Relaxed surfaces of Al2Te3 (Cc)

Miller indices refer to the conventional cell with roughly a = 12.9 Å, b = 7.4 Å, c = 8.1 Å, beta = 121.1°. A slab's termination, or an adsorbate's site, needn't be the most stable one. Unless it was free, the lattice is the bulk crystal's, which may come from another functional.

A (100) slab (12 Al and 18 Te atoms), relaxed in r2SCAN with the first 12 atoms held:
30
Lattice="7.3576 0 0 0 8.05 0 0 0 30.8359" pbc="T T F"
Te 2.957 1.122 12.655
Te 4.401 5.147 12.655
Te 6.718 2.315 14.386
Te 0.64 6.34 14.386
Al 4.38 1.441 14.892
Al 2.978 5.466 14.892
Te 3.063 3.246 16.374
Te 4.295 7.271 16.374
Al 0.479 2.569 16.668
Al 6.879 6.594 16.668
Te 0.722 0.368 18.181
Te 6.636 4.393 18.181
Te 0.188 4.086 7.401
Te 3.012 6.968 8.816
Te 4.033 2.988 8.927
Al 0.73 5.816 9.272
Al 6.585 2.667 9.368
Te 6.749 8.048 10.344
Al 4.235 7.417 11.018
Al 3.025 3.376 11.214
Te 0.483 4.099 11.318
Te 3.285 5.037 19.738
Al 0.733 4.786 20.343
Al 6.839 0.793 20.484
Te 4.177 0.866 20.824
Al 3.229 3.225 21.737
Al 4.483 6.315 21.785
Te 7.184 6.665 21.933
Te 0.583 2.695 21.984
Te 3.893 4.729 23.739

A (010) slab (12 Al and 18 Te atoms), relaxed in r2SCAN with the first 10 atoms held:
30
Lattice="8.05 0 0 -1.5092 11.0506 0 0 0 27.7427" pbc="T T F"
Te 2.148 3.629 13.149
Al 5.855 1.393 13.171
Te 4.226 7.423 13.232
Te -1.485 10.962 13.255
Al -0.053 5.142 13.393
Al 3.972 5.142 14.35
Te 0.201 7.423 14.511
Te 2.54 10.962 14.488
Al 1.83 1.393 14.572
Te 6.173 3.629 14.593
Te 4.687 0.287 7.049
Al 2.575 0.175 8.356
Te 0.676 1.692 8.985
Te 5.589 9.015 9.488
Al 3.581 10.76 9.592
Te 1.357 9.321 10.189
Al -0.815 10.791 10.67
Te 5.168 1.963 10.8
Te -0.483 5.49 10.826
Al 5.746 7.12 11.29
Al 1.721 7.12 16.453
Te 1.143 1.963 16.943
Te 3.542 5.49 16.916
Al 3.21 10.791 17.072
Te 5.382 9.321 17.554
Al -0.444 10.76 18.15
Te 1.564 9.015 18.255
Te 4.701 1.692 18.757
Al 6.6 0.175 19.386
Te 0.662 0.287 20.694

A (100) slab (12 Al and 18 Te atoms), relaxed in r2SCAN with the first 10 atoms held:
30
Lattice="7.3576 0 0 0 8.05 0 0 0 29.1048" pbc="T T F"
Te 4.318 3.07 12.655
Te 3.039 7.095 12.655
Al 6.657 2.195 13.16
Al 0.701 6.22 13.16
Te 0.616 4.001 14.642
Te 6.741 8.026 14.642
Al 3.2 3.323 14.937
Al 4.157 7.348 14.937
Te 2.957 1.122 16.449
Te 4.401 5.147 16.449
Te 6.61 4.006 7.069
Te 0.747 8.031 7.069
Al 4.416 3.058 7.917
Al 2.941 7.083 7.917
Te 4.397 0.79 9.243
Te 2.96 4.815 9.243
Al 6.989 0.04 9.394
Al 0.369 4.065 9.394
Te 0.745 1.9 10.898
Te 6.613 5.925 10.898
Te 6.784 2.253 18.11
Te 0.574 6.278 18.11
Al 4.413 1.472 18.721
Al 2.944 5.497 18.721
Te 3.088 3.264 20.154
Te 4.27 7.289 20.154
Al 0.47 2.541 20.491
Al 6.888 6.566 20.491
Te 0.421 0.431 22.002
Te 6.937 4.456 22.002

A (201) slab (12 Al and 18 Te atoms), relaxed in r2SCAN with the first 13 atoms held:
30
Lattice="7.3576 0 0 -3.6788 12.5968 0 0 0 25.5857" pbc="T T F"
Te -0.64 10.906 10.661
Al 3.2 3.155 10.835
Te 4.401 5.457 11.394
Al -2.978 10.341 11.498
Te 6.741 0.017 12.038
Te 0.64 7.288 12.426
Al 0.479 12.134 12.6
Te 2.957 1.84 13.159
Al 2.978 6.724 13.264
Te 4.295 8.997 13.804
Te -0.64 3.671 14.192
Al -0.479 8.517 14.366
Te 0.722 10.82 14.925
Te 2.983 5.641 7.233
Te -0.857 7.476 8.126
Al 0.781 5.649 8.407
Te 4.296 1.97 8.82
Al 4.138 7.012 9.131
Te 3.01 9.275 9.584
Al 6.401 1.696 10.132
Te 0.645 3.717 10.296
Al 4.245 3.353 14.986
Te 3.035 5.559 15.618
Al 2.868 0.082 15.888
Al 0.401 5.176 16.206
Te -3.245 12.23 16.198
Al -0.442 2.061 16.413
Te -0.527 7.488 16.731
Te 4.267 1.868 17.17
Te 0.44 3.594 18.236

A (111) slab (12 Al and 18 Te atoms), relaxed in r2SCAN with the first 12 atoms held:
30
Lattice="7.3999 0 0 0.1001 10.9054 0 0 0 26.5863" pbc="T T F"
Te 1.55 10.677 11.185
Te 4.02 5.361 11.346
Al 3.822 0.317 11.959
Al 1.461 5.829 11.995
Te 0.307 3.616 12.508
Te 5.261 9.053 12.708
Al 0.378 9.755 13.251
Te 4.1 2.103 13.94
Te 1.628 7.522 14.053
Al 1.567 2.663 14.514
Te 5.292 5.746 15.241
Te 0.362 0.43 15.401
Te 5.203 4.582 7.191
Te 1.604 2.908 8.199
Te 4.114 8.35 8.168
Al 7.332 4.753 8.52
Al 3.273 10.561 9.075
Al 3.833 3.755 9.227
Te 5.033 1.369 9.833
Te 0.345 6.972 9.832
Al 5.175 7.586 10.428
Al 5.166 0.875 16.124
Al 0.331 6.26 16.084
Te 3.846 9.688 16.459
Te 1.635 4.051 16.73
Al 5.207 7.664 17.303
Al 4.219 4.577 17.383
Te 0.306 7.993 17.938
Te 5.317 2.399 18.17
Te 3.96 6.384 19.18
